Relaxed structures from a DFT study of the aqueous cleavage of the Si-Si bond of Si(OH)-Si at a corner of a ten-atom cage cut from silicon and capped with H, as on a (111) face (a cluster model of silicon) by HF; 3 further explicit waters

They can include metastable forms and fragments. Learned potentials proposed many of the starting structures.

The reactants' complex (1 F, 23 H, 4 O and 10 Si atoms, singlet), relaxed in B3LYP-D4 in a continuum of water:
38
pbc="F F F"
O -0.464 -0.937 2.324
Si -0.014 -0.742 0.719
Si -1.398 -2.119 -0.582
Si -0.822 -1.898 -2.849
Si 1.422 -2.52 -3.153
Si 2.814 -1.131 -1.871
Si 2.516 1.096 -2.547
Si 0.278 1.728 -2.232
Si -1.106 0.334 -3.516
Si -0.285 1.495 0.036
Si 2.237 -1.344 0.396
F -0.394 2.84 4.085
O 1.004 0.501 4.014
O -2.586 2.485 3.172
O -3.001 -0.127 2.938
H 0.088 -0.429 2.987
H -1.242 -3.539 -0.157
H -2.823 -1.735 -0.383
H -1.702 -2.783 -3.666
H 1.612 -3.941 -2.748
H 1.782 -2.402 -4.594
H 4.238 -1.531 -2.064
H 3.41 1.988 -1.757
H 2.883 1.238 -3.984
H 0.093 3.147 -2.653
H -0.764 0.473 -4.96
H -2.53 0.735 -3.343
H -1.698 1.923 0.246
H 0.581 2.381 0.862
H 3.11 -0.465 1.224
H 2.456 -2.75 0.842
H -2.104 -0.499 2.756
H 1.874 0.664 3.618
H 0.566 1.38 4.044
H -2.641 2.839 2.27
H -2.766 1.501 3.089
H -1.333 2.689 3.676
H -3.293 -0.545 3.762

The products' complex (1 F, 23 H, 4 O and 10 Si atoms, singlet), relaxed in B3LYP-D4 in a continuum of water:
38
pbc="F F F"
O 2.069 -1.345 1.283
Si 1.02 -1.964 0.178
Si -1.153 -1.847 1.089
Si -1.842 0.407 1.152
Si -0.067 1.851 0.624
Si 0.705 1.425 -1.554
Si -1.056 1.789 -3.063
Si -2.911 0.429 -2.586
Si -3.596 0.766 -0.366
Si -2.444 -1.835 -2.991
Si 1.521 -0.776 -1.789
F 1.396 -3.547 -0.041
O 1.522 -0.829 3.796
O 3.925 0.71 1.178
O 3.193 1.323 3.766
H -1.33 -2.302 -2.131
H -2.123 -2.681 0.333
H -1.071 -2.374 2.481
H -2.33 0.712 2.528
H 1.032 1.708 1.613
H -0.558 3.256 0.684
H 1.811 2.374 -1.873
H -0.586 1.53 -4.452
H -1.481 3.215 -2.982
H -4.03 0.82 -3.493
H -4.081 2.168 -0.223
H -4.729 -0.145 -0.043
H -2.055 -2.039 -4.411
H -3.639 -2.669 -2.696
H 0.97 -1.417 -3.01
H 3.006 -0.739 -1.908
H 1.812 -1.22 2.25
H 2.096 -0.025 3.888
H 0.615 -0.512 3.924
H 3.278 -0.028 1.098
H 3.611 1.386 0.559
H 3.969 1.244 4.341
H 3.533 1.181 2.847

An intermediate (1 F, 23 H, 4 O and 10 Si atoms, singlet), relaxed in B3LYP-D4 in a continuum of water:
38
pbc="F F F"
O 0.431 1.897 1.875
Si -0.224 1.086 0.505
Si 1.24 0.023 -1.01
Si 0.214 -1.729 -2.199
Si -1.9 -1.078 -2.978
Si -3.33 -0.632 -1.173
Si -3.443 -2.507 0.229
Si -1.292 -2.902 1.07
Si -0.002 -3.572 -0.767
Si -0.424 -0.904 1.968
Si -2.537 1.204 0.066
F 0.009 2.689 -0.417
O 2.966 1.213 2.45
O 4.037 2.269 0.457
O 2.368 3.836 -0.564
H 0.556 2.849 1.728
H 1.864 0.943 -2.007
H 2.371 -0.589 -0.25
H 1.07 -2.095 -3.369
H -2.48 -2.156 -3.829
H -1.772 0.137 -3.833
H -4.691 -0.312 -1.701
H -4.404 -2.23 1.335
H -3.958 -3.691 -0.518
H -1.348 -4.016 2.067
H 1.356 -4.009 -0.332
H -0.631 -4.724 -1.476
H -1.28 -0.63 3.171
H 0.901 -1.299 2.556
H -2.961 2.444 -0.65
H -3.279 1.202 1.364
H 3.338 2.945 0.045
H 3.038 0.245 2.415
H 1.999 1.412 2.319
H 3.611 1.806 1.312
H 4.819 2.775 0.739
H 1.461 3.432 -0.527
H 2.306 4.667 -0.068

An intermediate (1 F, 23 H, 4 O and 10 Si atoms, singlet), relaxed in B3LYP-D4 in a continuum of water:
38
pbc="F F F"
O -0.906 1.257 -1.739
Si -0.059 -0.077 -2.228
Si 2.051 -0.156 -1.179
Si 2.014 -1.415 0.801
Si 1.264 -3.56 0.222
Si -1.022 -3.447 -0.284
Si -2.147 -2.816 1.676
Si -1.603 -0.652 2.401
Si 0.74 -0.494 2.551
Si -2.544 0.939 0.931
Si -1.386 -2.036 -2.13
F 0.222 0.207 -3.819
O 0.073 3.507 1.357
O 2.403 3.837 -2.286
O 0.078 3.578 -1.21
H -1.554 1.13 -0.924
H 3.018 -0.799 -2.114
H 2.515 1.235 -0.92
H 3.431 -1.502 1.268
H 1.464 -4.502 1.359
H 2.049 -4.073 -0.937
H -1.496 -4.8 -0.703
H -1.813 -3.854 2.696
H -3.616 -2.917 1.433
H -2.044 -0.607 3.836
H 1.155 0.935 2.696
H 1.218 -1.185 3.786
H -2.317 2.16 1.822
H -4.005 0.707 1.268
H -2.82 -1.651 -2.24
H -1.033 -2.813 -3.355
H 1.017 3.681 -1.602
H 0.752 2.911 1.717
H -0.776 3.077 1.584
H -0.29 2.666 -1.483
H 2.781 4.725 -2.177
H 3.053 3.235 -1.887
H 0.133 3.567 -0.185
